Relaxed crystal structures

NiMn2F6 (R3), relaxed in r2SCAN+U:
{"group": "R3", "cell": {"a": 5.348, "c": 14.698}, "sites": [["Ni", "3a", 0, 0, 0.295], ["Mn", "3a", 0, 0, -0.02], ["Mn", "3a", 0, 0, 0.4893], ["F", "9b", 0.0634, 0.3656, 0.0503], ["F", "9b", -0.3378, 0.0048, 0.5616]]}

LiMnF3 (P3c1), relaxed in r2SCAN+U:
{"group": "P3c1", "cell": {"a": 5.277, "c": 14.151}, "sites": [["Li", "2a", 0, 0, 0.005], ["Mn", "2a", 0, 0, 0.2895], ["Li", "2b", "1/3", "2/3", 0.9495], ["Mn", "2b", "1/3", "2/3", 0.6442], ["Li", "2c", "2/3", "1/3", 0.5886], ["Mn", "2c", "2/3", "1/3", 0.3305], ["F", "6d", 0.0201, 0.3544, 0.0524], ["F", "6d", 0.6834, 0.7006, 0.3872], ["F", "6d", 0.3663, 0.0275, 0.7237]]}

MnF2 (Pca21), relaxed in r2SCAN+U:
{"group": "Pca2_1", "cell": {"a": 5.309, "b": 5.154, "c": 5.184}, "sites": [["Mn", "4a", 0.032, 0.2668, 0.25], ["F", "4a", 0.3649, 0.0732, 0.1109], ["F", "4a", 0.2458, 0.5455, -0.0122]]}

LiMnF3 (Pc), relaxed in r2SCAN+U:
{"group": "Pc", "cell": {"a": 5.603, "b": 10.507, "c": 7.673, "beta": 95.7}, "sites": [["Li", "2a", 0.984, 0.0047, 0.008], ["Li", "2a", 0.9805, 0.2342, 0.7962], ["Li", "2a", 0.4518, 0.4986, 0.2925], ["Li", "2a", 0.9726, 0.7603, 0.7891], ["Mn", "2a", 0.4186, 0.0023, 0.2941], ["Mn", "2a", 0.5515, 0.2613, 0.5061], ["Mn", "2a", 0.0393, 0.5003, 1.0021], ["Mn", "2a", 0.5526, 0.7364, 0.5064], ["F", "2a", 0.0724, 0.9323, 0.24], ["F", "2a", 0.5877, 0.1725, 0.751], ["F", "2a", 0.103, 0.4137, 0.2513], ["F", "2a", 0.6055, 0.6623, 0.7563], ["F", "2a", 0.7306, 0.9014, 0.8991], ["F", "2a", 0.2472, 0.1591, 0.4037], ["F", "2a", 0.7331, 0.4107, 0.8882], ["F", "2a", 0.2369, 0.6534, 0.3889], ["F", "2a", 0.8949, 0.1783, 0.0523], ["F", "2a", 0.4057, 0.4374, 0.5577], ["F", "2a", 0.9112, 0.6787, 0.0675], ["F", "2a", 0.3879, 0.9146, 0.5465]]}

LiMnF3 (R-3), relaxed in r2SCAN+U:
{"group": "R-3", "cell": {"a": 5.255, "c": 13.92}, "sites": [["Li", "6c", 0, 0, 0.1458], ["Mn", "6c", 0, 0, 0.3563], ["F", "18f", 0.3092, 0.0127, 0.249]]}

LiMnF3 (Pnma), relaxed in r2SCAN+U:
{"group": "Pnma", "cell": {"a": 5.366, "b": 7.507, "c": 5.001}, "sites": [["Mn", "4c", 0.0812, 0.25, 0.9669], ["Li", "4b", 0, 0, 0.5], ["F", "4c", 0.4415, 0.25, 0.1416], ["F", "8d", 0.3094, 0.0727, 0.6894]]}
